Relaxed surfaces of La9In3C2 (P-3m1)

Miller indices refer to the conventional cell with roughly a = 7.3 Å, c = 9.0 Å. A slab's termination, or an adsorbate's site, needn't be the most stable one. Unless it was free, the lattice is the bulk crystal's, which may come from another functional.

A (0001) slab (2 C, 3 In and 9 La atoms, net moment 0.2 μB), relaxed in RPBE:
14
Lattice="7.4277 0 0 -3.7138 6.4326 0 0 0 21.7199" pbc="T T F"
La 1.93 1.114 7.818
La 5.498 1.114 7.818
La 3.714 4.204 7.818
In 0 4.288 7.994
C 3.714 2.144 9.21
In 0 0 10.86
La 3.714 0 10.86
La -1.857 3.216 10.86
La 1.857 3.216 10.86
C 0 4.288 12.51
In 3.714 2.144 13.726
La 0 2.229 13.902
La -1.784 5.318 13.902
La 1.784 5.318 13.902

A (0001) slab with H added as an adsorbate (2 C, 1 H, 3 In and 9 La atoms, net moment 0.9 μB), relaxed in RPBE with the first 9 atoms held:
15
Lattice="7.4277 0 0 -3.7138 6.4326 0 0 0 21.7199" pbc="T T F"
La 1.93 1.114 6.568
La 5.498 1.114 6.568
La 3.714 4.204 6.568
In 0 4.288 6.744
C 3.714 2.144 7.96
In 0 0 9.61
La 3.714 0 9.61
La -1.857 3.216 9.61
La 1.857 3.216 9.61
C -0.003 4.289 11.268
In 3.711 2.144 12.48
La -0.001 2.261 12.685
La -1.763 5.301 12.682
La 1.751 5.304 12.688
H -0.008 4.289 14.067

A (0001) slab with H added as an adsorbate (2 C, 1 H, 3 In and 9 La atoms, net moment 0.5 μB), relaxed in RPBE with the first 9 atoms held:
15
Lattice="7.4277 0 0 -3.7138 6.4326 0 0 0 21.7199" pbc="T T F"
La 1.93 1.114 6.568
La 5.498 1.114 6.568
La 3.714 4.204 6.568
In 0 4.288 6.744
C 3.714 2.144 7.96
In 0 0 9.61
La 3.714 0 9.61
La -1.857 3.216 9.61
La 1.857 3.216 9.61
C 0 4.288 11.249
In 3.714 2.144 12.447
La 0.033 2.185 12.653
La -1.839 5.311 12.653
La 1.805 5.369 12.653
H 0 0 13.794

A (0001) slab with OH added as an adsorbate (2 C, 1 H, 3 In, 9 La and 1 O atoms, net moment 1.1 μB), relaxed in RPBE with the first 9 atoms held:
16
Lattice="7.4277 0 0 -3.7138 6.4326 0 0 0 21.7199" pbc="T T F"
La 1.93 1.114 6.568
La 5.498 1.114 6.568
La 3.714 4.204 6.568
In 0 4.288 6.744
C 3.714 2.144 7.96
In 0 0 9.61
La 3.714 0 9.61
La -1.857 3.216 9.61
La 1.857 3.216 9.61
C 0 4.288 11.265
In 3.714 2.144 12.435
La 0.005 2.243 12.692
La -1.773 5.307 12.693
La 1.769 5.315 12.692
O 0 4.287 14.249
H 0 4.286 15.22

A (0001) slab with OH added as an adsorbate (2 C, 1 H, 3 In, 9 La and 1 O atoms, net moment 0.6 μB), relaxed in RPBE with the first 9 atoms held:
16
Lattice="7.4277 0 0 -3.7138 6.4326 0 0 0 21.7199" pbc="T T F"
La 1.93 1.114 6.568
La 5.498 1.114 6.568
La 3.714 4.204 6.568
In 0 4.288 6.744
C 3.714 2.144 7.96
In 0 0 9.61
La 3.714 0 9.61
La -1.857 3.216 9.61
La 1.857 3.216 9.61
C 0 4.289 11.282
In 3.714 2.144 12.414
La 0.002 2.18 12.653
La -1.828 5.341 12.652
La 1.825 5.345 12.652
O 0 0 14.053
H 0 0 15.026

A (10-10) slab (8 C, 12 In and 36 La atoms, net moment 5.2 μB), relaxed in r2SCAN+rVV10:
56
Lattice="7.292 0 0 0 17.941 0 0 0 28.2701" pbc="T T F"
La 3.646 17.764 8.1
In 0 0.257 8.351
La 1.885 2.953 8.888
La 5.407 2.953 8.888
La 1.955 12.182 9.008
La 5.337 12.182 9.008
C 3.646 1.525 9.9
La 0 5.97 9.91
La 0 15.17 9.895
C 3.646 10.827 10.005
In 3.646 5.88 10.093
In 3.646 14.955 10.159
La 1.876 8.956 10.767
La 5.416 8.956 10.767
La 1.832 0.07 11.203
La 5.46 0.07 11.203
C 0 7.39 11.87
In 0 11.992 11.911
In 0 3.044 12.028
La 3.646 3.02 11.984
C 0 16.302 12.091
La 3.646 11.879 12.169
La 1.764 6.047 13.039
La 5.528 6.047 13.039
La 1.744 14.929 13.105
La 5.548 14.929 13.105
In 3.646 8.943 13.947
La 0 9.052 13.933
In 3.646 0.027 14.324
La 0 17.859 14.337
La 1.764 2.923 15.231
La 5.528 2.923 15.231
La 1.744 11.982 15.165
La 5.548 11.982 15.165
La 3.646 15.033 16.101
In 0 5.927 16.242
C 0 10.61 16.18
La 3.646 5.951 16.287
C 0 1.581 16.4
In 0 14.919 16.359
La 1.832 8.9 17.067
La 5.46 8.9 17.067
La 1.876 0.014 17.503
La 5.416 0.014 17.503
In 3.646 11.956 18.111
In 3.646 3.09 18.177
C 3.646 16.084 18.265
La 0 3.001 18.36
C 3.646 7.446 18.37
La 0 11.741 18.376
La 1.955 14.73 19.262
La 5.337 14.73 19.262
La 1.885 6.018 19.383
La 5.407 6.018 19.383
In 0 8.713 19.919
La 3.646 9.147 20.171

A (0001) slab (4 C, 6 In and 18 La atoms, net moment 1.7 μB), relaxed in r2SCAN+rVV10:
28
Lattice="7.292 0 0 -3.646 6.315 0 0 0 30.5913" pbc="T T F"
La 1.876 1.083 7.788
La 5.416 1.083 7.788
La 3.646 4.149 7.788
In 0 4.21 8.026
C 3.646 2.105 9.195
In 0 0 10.752
La 3.646 0.009 10.824
La 1.83 3.153 10.824
La 5.462 3.153 10.824
C 0 4.21 12.452
La 0 2.148 13.78
In 3.646 2.105 13.807
La -1.786 5.241 13.78
La 1.786 5.241 13.78
La 1.86 1.074 16.811
La 5.432 1.074 16.811
In 0 4.21 16.785
La 3.646 4.167 16.811
C 3.646 2.105 18.14
In 0 0 19.839
La -1.816 3.162 19.768
La 1.816 3.162 19.768
La 0 6.307 19.768
C 0 4.21 21.396
In 3.646 2.105 22.566
La 0 2.166 22.803
La -1.77 5.232 22.803
La 1.77 5.232 22.803

A (01-11) slab (4 C, 6 In and 18 La atoms, net moment 0.9 μB), relaxed in r2SCAN+rVV10:
28
Lattice="7.292 0 0 -3.646 10.9704 0 0 0 25.9676" pbc="T T F"
La 4.833 1.715 8.331
La 3.738 10.005 8.62
In 0.098 9.65 9.076
C 6.867 1.179 9.431
La -1.713 6.629 9.52
La 1.854 6.689 9.519
La 0.218 3.536 10.196
In 3.716 3.774 10.568
C 0.093 6.124 11.117
La 1.737 0.598 11.21
La 5.728 0.488 11.533
In 3.751 8.437 12.043
La -0.033 8.407 12.176
La -1.709 5.383 12.984
La 1.937 5.522 12.983
La 3.613 2.498 13.791
In 0.105 2.469 13.924
La 2.082 10.417 14.434
La -1.909 10.308 14.758
C 3.739 4.782 14.851
In 0.07 7.131 15.4
La 3.864 7.369 15.771
La 5.5 4.217 16.449
La 1.933 4.276 16.447
C 3.221 9.727 16.536
In 3.744 1.256 16.891
La 0.092 0.901 17.348
La 1.187 9.19 17.636

A (11-20) slab (6 C, 9 In and 27 La atoms, net moment 6.8 μB), relaxed in r2SCAN+rVV10:
42
Lattice="8.9705 0 0 0 12.6301 0 0 0 26.578" pbc="T T F"
La 2.996 7.467 7.945
La 5.97 5.385 8.095
La 8.707 9.513 8.102
C 1.509 8.479 9.54
La 6.156 2.122 9.576
La 2.846 10.627 9.598
C 7.214 4.255 9.708
La 0.076 6.182 9.673
In 3.192 4.418 9.807
In 5.937 8.303 9.758
In 0.025 12.445 9.911
La 0.092 3.065 11.377
La 2.984 7.486 11.428
La 6.039 11.493 11.42
La 3.002 1.109 11.464
La 0.006 9.345 11.574
La 6.093 5.174 11.654
In 6.028 2.033 13.289
C 1.644 2.096 13.289
La 2.936 4.207 13.289
In 0.062 6.23 13.289
La 5.873 8.502 13.289
C 7.291 10.487 13.289
In 2.995 10.593 13.289
La 0.017 12.606 13.289
La 6.093 5.174 14.924
La 0.006 9.345 15.004
La 3.002 1.109 15.114
La 0.092 3.065 15.201
La 2.984 7.486 15.15
La 6.039 11.493 15.158
In 0.025 12.445 16.667
In 3.192 4.418 16.771
In 5.937 8.303 16.82
C 7.214 4.255 16.87
La 0.076 6.182 16.905
La 6.156 2.122 17.002
C 1.509 8.479 17.038
La 2.846 10.627 16.98
La 5.97 5.385 18.483
La 8.707 9.513 18.476
La 2.996 7.467 18.633

A (10-10) slab (4 C, 6 In and 18 La atoms, net moment 2.6 μB), relaxed in r2SCAN+rVV10 with the first 9 atoms held:
28
Lattice="7.292 0 0 0 8.9705 0 0 0 27.1975" pbc="T T F"
La 1.788 6.01 11.99
La 5.504 6.01 11.99
La 0 0 13.062
In 3.646 0 13.062
La 1.788 2.96 14.135
La 5.504 2.96 14.135
C 0 1.629 15.167
In 0 5.98 15.167
La 3.646 6.01 15.208
La 1.957 3.071 7.98
La 5.334 3.071 7.98
La 0 6.005 8.856
C 3.646 1.77 9.031
In 3.646 5.839 9.06
La 1.875 8.941 9.868
La 5.417 8.941 9.868
In 0 2.982 10.903
C 0 7.343 10.873
La 3.646 2.906 11.151
La 1.838 8.936 16.164
La 5.454 8.936 16.164
In 3.646 2.974 17.118
La 0 2.805 17.325
C 3.646 7.375 17.377
La 1.876 5.94 18.345
La 5.416 5.94 18.345
In 0 8.661 18.947
La 3.646 0.073 19.224

A (20-23) slab (10 C, 15 In and 45 La atoms, net moment 11.9 μB), relaxed in r2SCAN+rVV10 with the first 24 atoms held:
70
Lattice="7.292 0 0 3.646 26.0921 0 0 0 25.7722" pbc="T T F"
C 3.646 5.76 11.174
La 1.858 7.425 11.431
La 5.434 7.425 11.431
La 3.646 20.514 11.389
In 7.292 20.506 11.439
La 1.858 11.08 12.17
La 5.434 11.08 12.17
In 3.646 24.09 12.162
La 7.292 24.082 12.212
C 3.646 12.744 12.427
In 3.646 1.583 12.886
La 7.292 1.583 12.886
La 5.469 14.629 12.886
La 9.115 14.629 12.886
C 7.292 16.513 13.345
La 3.646 5.176 13.56
In 7.292 5.167 13.61
La 5.504 18.178 13.602
La 9.08 18.178 13.602
In 3.646 8.752 14.333
La 5.504 21.833 14.342
La 9.08 21.833 14.342
La 7.292 8.743 14.383
C 7.292 23.498 14.598
La 7.292 2.847 7.879
La 5.6 15.589 7.945
La 8.984 15.589 7.945
In 3.646 2.707 8.294
C 7.292 17.244 8.277
La 5.467 19.163 8.514
La 9.117 19.163 8.514
La 3.646 6.216 8.629
In 7.292 6.196 8.93
La 7.292 9.849 8.959
C 3.646 20.99 9.086
La 5.42 22.693 9.27
La 9.163 22.693 9.27
In 3.646 9.65 9.594
La 1.846 0.368 9.99
La 5.446 0.368 9.99
La 3.646 13.125 9.953
C 7.292 1.969 10.13
In 7.292 13.356 10.05
In 3.646 16.873 10.589
La 1.81 3.888 10.787
La 5.482 3.888 10.787
La 7.292 17.018 10.803
La 3.646 12.24 14.969
La 5.456 25.37 14.985
La 9.128 25.37 14.985
In 7.292 12.385 15.183
C 7.292 1.196 15.642
In 3.646 15.902 15.722
La 1.846 2.798 15.782
La 5.446 2.798 15.782
La 7.292 16.133 15.819
In 7.292 19.608 16.178
La 1.775 6.565 16.502
La 5.517 6.565 16.502
C 7.292 8.268 16.686
La 3.646 19.409 16.813
In 3.646 23.062 16.842
La 7.292 23.041 17.144
La 1.821 10.094 17.258
La 5.471 10.094 17.258
In 3.646 0.459 17.478
C 3.646 12.014 17.495
La 1.954 13.669 17.827
La 5.338 13.669 17.827
La 7.292 0.319 17.893

A (12-31) slab (10 C, 15 In and 45 La atoms, net moment 9.3 μB), relaxed in r2SCAN+rVV10 with the first 30 atoms held:
70
Lattice="11.5604 0 0 -0.0614 15.4915 0 0 0 28.6527" pbc="T T F"
La 3.45 2.588 12.02
In 9.199 10.334 12.02
La 2.303 5.997 12.433
C 8.164 5.954 12.37
La 8.074 13.792 12.389
In 6.92 1.728 12.789
La 1.108 9.508 12.826
La 5.749 5.171 13.173
La 11.499 12.917 13.173
La 10.391 0.835 13.52
In 4.579 8.615 13.558
La 9.196 4.346 13.913
C 3.335 4.389 13.976
La 3.363 12.042 13.957
In 2.3 0.009 14.326
La 8.049 7.755 14.326
La 1.175 3.468 14.696
C 1.203 11.121 14.676
La 6.902 11.164 14.74
In 11.52 6.895 15.095
La 5.707 14.675 15.132
La 4.6 2.593 15.48
La 10.349 10.338 15.48
La 3.431 6.002 15.827
In 9.179 13.781 15.864
La 2.235 9.512 16.22
La 8.024 1.717 16.264
C 7.935 9.556 16.283
In 6.899 5.176 16.633
La 1.088 12.922 16.633
La 4.6 11.393 8.105
La 3.262 14.724 8.291
La 2.224 2.85 8.838
La 7.844 10.402 8.826
In 6.771 13.718 9.147
La 5.69 1.814 9.222
C 5.641 9.769 9.481
C 3.468 0.956 9.933
La 10.472 12.802 9.861
La 9.324 0.779 9.982
In 4.659 5.054 9.958
La 3.53 8.575 9.984
La 8.143 4.355 10.473
In 2.362 12.168 10.524
La 6.775 7.732 10.927
La 1.173 0.056 11.035
In 11.472 3.398 11.358
La 5.66 11.183 11.518
C 10.226 14.618 11.502
La 10.305 6.937 11.563
La 4.593 14.815 11.596
La 11.504 0.744 16.686
C 5.79 0.865 17.116
La 10.393 4.337 17.124
La 5.79 8.607 17.081
In 4.668 12.098 17.159
La 9.271 7.763 17.776
In 2.3 3.434 17.866
La 3.299 15.403 17.873
La 8.021 11.227 18.125
In 11.328 10.37 18.593
La 6.794 14.699 18.579
C 0.826 15.151 18.62
La 5.639 2.721 18.774
La 1.037 6.576 18.868
C 10.416 5.805 19.003
La 10.525 13.881 19.312
In 9.102 1.664 19.357
La 0.776 1.567 20.033
La 8.686 4.86 20.094

A (10-11) slab (4 C, 6 In and 18 La atoms, net moment 6.6 μB), relaxed in r2SCAN+rVV10 with the first 14 atoms held:
28
Lattice="7.292 0 0 3.646 10.9704 0 0 0 23.5132" pbc="T T F"
C 7.292 3.579 10.375
La 1.788 1.897 10.453
La 5.504 1.897 10.453
La 5.469 5.518 10.452
La 9.115 5.518 10.452
C 3.646 7.456 10.529
La 5.434 9.138 10.451
La 9.15 9.138 10.451
In 7.292 0.043 13.034
In 3.646 3.7 13.034
La 7.292 3.7 13.034
La 3.646 7.355 12.984
In 7.292 7.357 13.034
La 3.646 0.045 13.084
La 3.646 0.021 7.597
La 7.292 3.648 7.888
La 3.646 7.388 7.942
In 7.292 0.019 8.209
In 3.646 3.631 8.246
In 7.292 7.403 8.247
C 7.292 10.952 15.422
C 7.292 3.771 15.526
La 5.52 5.464 15.611
La 9.064 5.464 15.611
La 5.505 9.225 15.568
La 9.079 9.225 15.568
La 1.811 1.879 15.672
La 5.481 1.879 15.672

A (21-30) slab (10 C, 15 In and 45 La atoms, net moment 10.6 μB), relaxed in r2SCAN+rVV10 with the first 30 atoms held:
70
Lattice="8.9705 0 0 0 19.2928 0 0 0 29.1047" pbc="T T F"
La 0 0.689 12.165
La 0 10.335 12.165
La 2.96 8.295 12.594
In 2.99 17.915 12.563
C 7.341 17.915 12.563
La 6.01 6.188 12.999
La 6.01 15.887 12.953
La 0 4.134 13.359
In 0 13.781 13.359
La 2.96 2.08 13.719
La 2.96 11.674 13.764
La 6.01 19.266 14.124
C 1.629 9.646 14.155
In 5.98 9.646 14.155
La 0 7.579 14.552
La 0 17.226 14.552
In 2.99 5.512 14.95
C 7.341 5.512 14.95
La 2.96 15.185 14.981
La 6.01 3.485 15.34
La 6.01 13.078 15.386
In 0 1.378 15.746
La 0 11.024 15.746
La 2.96 8.971 16.106
La 2.96 18.564 16.151
La 6.01 6.864 16.511
C 1.629 16.537 16.541
In 5.98 16.537 16.541
La 0 4.823 16.939
La 0 14.47 16.939
La 3.071 13.783 8.141
La 5.897 11.804 8.459
La 3.044 17.026 9.083
In 5.85 15.044 9.607
C 1.751 15.078 9.591
La 0.031 13.017 9.803
La 8.755 3.572 9.974
La 3.072 1.515 10.249
C 7.198 11.107 10.251
In 3.145 11.22 10.352
La 6.193 8.947 10.511
La 6.009 18.695 10.623
La 8.907 16.453 10.929
La 2.911 4.88 11.302
In 0.025 6.798 11.261
C 1.513 2.836 11.603
La 2.883 14.511 11.662
In 5.932 2.695 11.875
La 6.066 12.4 11.963
In 3.007 12.436 17.2
La 2.943 2.941 17.353
C 7.395 12.279 17.446
La 6.027 0.647 17.499
La 6.04 10.261 17.818
In 8.95 8.243 17.991
La 0.079 17.956 18.25
La 2.863 15.765 18.558
La 2.85 6.388 18.651
In 5.9 4.082 18.827
La 5.936 13.674 18.917
C 1.491 4.307 19.073
La 0.139 11.71 19.218
La 0.01 2.025 19.259
In 3.143 0.22 19.501
C 7.158 0.111 19.571
In 8.672 15.083 20.062
La 6.009 17.357 20.058
La 8.665 5.583 20.276
La 2.937 3.519 20.807
La 5.963 1.514 20.983

A (11-21) slab (8 C, 12 In and 36 La atoms, net moment 4.3 μB), relaxed in r2SCAN+rVV10 with the first 23 atoms held:
56
Lattice="11.5604 0 0 4.661 10.5791 0 0 0 29.6586" pbc="T T F"
In 4.661 3.04 12.312
La 12.772 8.329 12.312
La 2.364 0.261 12.919
C 8.225 0.338 12.926
La 10.497 5.565 12.854
La 8.13 2.741 13.427
In 4.682 8.079 13.438
La 5.811 0.02 14.001
La 2.361 5.31 14.001
In 11.601 2.54 14.564
La 8.153 7.878 14.575
La 5.786 5.054 15.148
C 8.058 10.281 15.076
La 13.919 10.358 15.083
La 3.511 2.29 15.69
In 11.622 7.579 15.69
La 5.897 10.105 16.232
La 9.325 4.801 16.296
C 3.625 4.878 16.303
In 6.981 2.04 16.816
La 3.53 7.28 16.804
La 12.772 4.56 17.379
La 9.322 9.849 17.379
La 10.745 9.733 7.824
C 5.58 1.263 8.625
La 8.164 6.596 8.564
La 6.055 3.716 8.843
In 13.741 8.917 9.244
La 3.49 1.122 9.497
La 11.569 6.301 9.508
C 6.051 6.302 9.62
La 5.578 8.666 9.836
In 9.205 3.742 10.253
La 3.516 5.967 10.6
La 7.058 0.854 10.673
In 9.292 8.621 11.133
La 12.614 3.296 11.272
C 12.664 5.706 11.626
La 10.392 0.503 11.723
La 6.889 5.835 11.821
La 10.443 1.814 17.84
In 7.007 7.111 17.961
La 12.692 9.65 18.375
C 10.405 4.193 18.613
La 4.56 4.437 18.564
In 2.359 1.42 18.991
La 10.493 6.831 18.992
La 8.202 4.134 19.703
In 13.717 6.68 19.844
C 10.492 9.437 19.766
La 4.639 9.279 19.856
La 5.745 1.279 20.264
La 11.692 3.618 20.625
La 8.229 9.063 20.674
In 9.135 1.057 20.811
La 11.917 8.895 21.695

A (01-14) slab (10 C, 15 In and 45 La atoms, net moment 7.2 μB), relaxed in r2SCAN+rVV10 with the first 34 atoms held:
70
Lattice="7.292 0 0 0 26.8057 0 0 0 28.954" pbc="T T F"
La 1.858 13.903 12.047
La 5.434 13.903 12.047
La 0 5.951 12.364
In 3.646 5.951 12.364
La 1.858 24.804 12.681
La 5.434 24.804 12.681
La 3.646 16.822 13.083
In 0 16.87 13.068
C 0 3.422 13.195
La 1.823 8.926 13.42
La 5.469 8.926 13.42
C 3.646 14.431 13.646
La 0 1.031 13.758
In 3.646 0.983 13.773
La 1.788 19.854 14.16
La 5.504 19.854 14.16
In 0 11.902 14.477
La 3.646 11.902 14.477
La 1.788 3.95 14.794
La 5.504 3.95 14.794
La 0 22.773 15.196
In 3.646 22.821 15.181
C 3.646 9.373 15.308
La 1.823 14.877 15.534
La 5.469 14.877 15.534
C 0 20.382 15.759
In 0 6.934 15.886
La 3.646 6.982 15.871
La 1.858 25.805 16.273
La 5.434 25.805 16.273
La 0 17.853 16.59
In 3.646 17.853 16.59
La 1.858 9.901 16.907
La 5.434 9.901 16.907
La 1.788 2.044 7.95
La 5.504 2.044 7.95
La 3.646 4.892 8.783
In 0 4.845 9.035
C 3.646 2.461 9.445
La 1.778 7.972 9.876
La 5.514 7.972 9.876
La 3.646 26.531 10.052
In 0 0.222 10.299
La 0 10.855 10.877
In 3.646 10.83 11.134
La 3.646 21.993 11.282
C 3.646 24.289 11.253
La 1.883 2.938 11.382
La 5.409 2.938 11.382
C 0 8.475 11.536
In 0 21.983 12.051
In 0 1.664 17.264
C 0 15.328 17.426
La 3.646 1.989 17.471
La 1.851 20.786 17.594
La 5.441 20.786 17.594
In 3.646 12.973 17.822
C 3.646 26.374 18.024
La 0 12.953 18.082
La 3.646 23.738 18.514
In 0 23.782 18.684
La 1.78 15.847 19.074
La 5.512 15.847 19.074
C 3.646 21.257 19.555
La 1.81 26.574 19.657
La 5.482 26.574 19.657
In 0 18.995 19.955
La 3.646 18.919 20.277
La 1.8 21.9 20.985
La 5.492 21.9 20.985

A (01-11) slab (4 C, 6 In and 18 La atoms, net moment 3.9 μB), relaxed in r2SCAN+rVV10 with the first 9 atoms held:
28
Lattice="7.292 0 0 -3.646 10.9704 0 0 0 25.1069" pbc="T T F"
La 1.788 0.597 11.229
La 5.504 0.597 11.229
C 0 6.179 11.185
La 0 8.456 12.108
In 3.646 8.504 12.123
La 1.823 5.453 12.984
La 5.469 5.453 12.984
In 0 2.402 13.845
La 3.646 2.45 13.86
La 1.838 1.819 7.99
La 5.454 1.819 7.99
La 3.646 9.755 8.667
In 0 9.861 8.841
C 0 1.13 9.487
La -1.77 6.615 9.504
La 1.77 6.615 9.504
In 3.646 3.641 10.344
La 0 3.599 10.555
La -1.792 10.167 14.727
La 1.792 10.167 14.727
C 3.646 4.769 14.831
In 0 7.102 15.367
La 3.646 7.293 15.845
C 3.646 9.858 16.118
La 1.826 4.197 16.401
La 5.466 4.197 16.401
In 3.646 1.301 16.886
La 0 0.822 17.338
